Relaxed surfaces of Pt2PdSi (Pnma)

Miller indices refer to the conventional cell with roughly a = 5.7 Å, b = 7.6 Å, c = 5.4 Å. A slab's termination, or an adsorbate's site, needn't be the most stable one. Unless it was free, the lattice is the bulk crystal's, which may come from another functional.

A (101) slab (12 Pd, 24 Pt and 12 Si atoms), relaxed in r2SCAN:
48
Lattice="7.5087 0 0 0 7.934 0 0 0 25.4499" pbc="T T F"
Pd 5.632 4.031 7.206
Pd 1.877 0.25 7.319
Pt 4.095 1.809 7.649
Pt 7.168 1.809 7.649
Si 1.877 6.052 8.202
Pt 0.457 4.244 8.59
Pt 3.298 4.244 8.59
Si 1.877 2.256 8.651
Pt 4.109 6.95 8.738
Pt 7.154 6.95 8.738
Si 5.632 0.879 9.083
Si 5.632 5.181 9.195
Pd 5.632 3.02 10.21
Pt 0.397 1.323 10.34
Pt 3.358 1.323 10.34
Pd 1.877 6.903 10.461
Pd 1.877 3.638 11.086
Pd 5.632 7.615 11.122
Pt 4.15 5.241 11.258
Pt 7.114 5.241 11.258
Si 1.877 1.53 12.283
Si 1.877 5.632 12.427
Pt 4.156 2.695 12.658
Pt 7.107 2.695 12.658
Pt 0.402 7.653 12.792
Pt 3.352 7.653 12.792
Si 5.632 4.716 13.023
Si 5.632 0.884 13.167
Pt 0.395 5.107 14.192
Pt 3.359 5.107 14.192
Pd 1.877 2.733 14.328
Pd 5.632 6.71 14.364
Pd 5.632 3.445 14.989
Pt 4.151 1.091 15.11
Pt 7.112 1.091 15.11
Pd 1.877 7.328 15.24
Si 1.877 5.166 16.255
Si 1.877 1.535 16.367
Pt 0.355 3.398 16.712
Pt 3.4 3.398 16.712
Si 5.632 0.158 16.799
Pt 4.211 6.104 16.86
Pt 7.052 6.104 16.86
Si 5.632 4.296 17.247
Pt 0.341 0.605 17.801
Pt 3.413 0.605 17.801
Pd 5.632 2.164 18.131
Pd 1.877 6.317 18.244

A (110) slab (12 Pd, 24 Pt and 12 Si atoms), relaxed in r2SCAN:
48
Lattice="5.3861 0 0 0 9.5037 0 0 0 26.9128" pbc="T T F"
Si 2.529 1.814 7.411
Pt 1.105 9.417 7.49
Pd 4.859 2.179 7.647
Pt 1.705 3.98 7.735
Pd 2.156 6.853 7.726
Pt 4.35 5.04 7.884
Si 5.214 7.213 7.997
Pt 3.762 9.157 8.131
Si 0.105 3.598 9.497
Pt 1.644 1.598 9.623
Pt 1.008 5.763 9.981
Pd 0.489 8.59 9.985
Pd 3.179 3.909 10.101
Pt 3.693 6.836 10.06
Si 2.856 9.016 10.407
Pt 4.36 1.461 10.551
Pt 0.933 3.372 11.757
Si 2.548 5.357 11.848
Pt 1.702 7.547 12.241
Pd 2.188 0.905 12.311
Pd 4.876 5.716 12.332
Pt 4.393 8.591 12.368
Si 5.241 1.277 12.748
Pt 3.68 3.255 12.874
Pt 1.706 5.097 14.038
Si 0.145 7.075 14.165
Pt 0.993 9.265 14.545
Pd 0.51 2.636 14.581
Pd 3.198 7.447 14.602
Pt 3.684 0.805 14.672
Si 2.838 2.995 15.064
Pt 4.453 4.98 15.156
Pt 1.026 6.891 16.362
Si 2.53 8.84 16.506
Pd 2.207 4.443 16.812
Pt 1.693 1.516 16.853
Pt 4.378 2.589 16.932
Pd 4.897 9.266 16.928
Pt 3.742 6.754 17.29
Si 5.281 4.754 17.416
Pt 1.624 8.698 18.782
Si 0.172 1.139 18.916
Pt 1.036 3.312 19.029
Pd 3.23 1.499 19.187
Pt 3.681 4.372 19.177
Pd 0.527 6.173 19.265
Pt 4.281 8.439 19.423
Si 2.857 6.538 19.502

A (111) slab (12 Pd, 24 Pt and 12 Si atoms), relaxed in r2SCAN:
48
Lattice="7.934 0 0 3.6564 8.4866 0 0 0 24.4117" pbc="T T F"
Pt 0.996 0.781 7.414
Pt 6.465 4.221 7.512
Pd 4.539 6.475 7.62
Si 7.012 2.022 8.039
Pd 8.097 6.31 8.218
Si 2.808 1.914 8.287
Pt 10.313 8.034 8.314
Pt 9.033 3.554 8.422
Pt 3.94 3.986 8.73
Si 10.26 5.673 8.831
Pd 4.948 1.415 9.175
Si 5.962 5.716 9.278
Pt 6.389 8.16 9.367
Pd 8.202 1.145 10.006
Pt 6.535 3.531 10.213
Pt 3.872 6.781 10.331
Pt 8.924 7.535 10.709
Pt 2.688 2.303 10.752
Pd 9.027 4.798 10.888
Pt 6.523 6.179 11.533
Si 3.319 0.198 11.638
Pd 4.242 4.406 11.639
Si 7.075 0.119 11.804
Pt 5.275 1.669 12.009
Pt 8.179 2.404 12.403
Si 6.379 3.953 12.608
Si 2.201 3.874 12.774
Pd 4.935 8.152 12.773
Pt 10.588 6.379 12.879
Pd 8.083 7.76 13.524
Pt 2.832 1.769 13.66
Pt 8.187 5.024 13.703
Pt 5.305 5.778 14.081
Pt 6.919 0.541 14.198
Pd 5.253 2.927 14.406
Pt 2.787 4.399 15.045
Si 3.214 6.843 15.134
Pd 8.507 2.657 15.237
Si 6.851 6.885 15.581
Pt 1.58 0.086 15.681
Pt 4.421 0.518 15.989
Si 2.712 2.158 16.125
Pt 6.798 4.525 16.098
Pd 9.014 6.248 16.194
Si 6.442 2.05 16.373
Pd 4.638 6.083 16.791
Pt 10.646 8.338 16.9
Pt 4.524 3.291 16.997
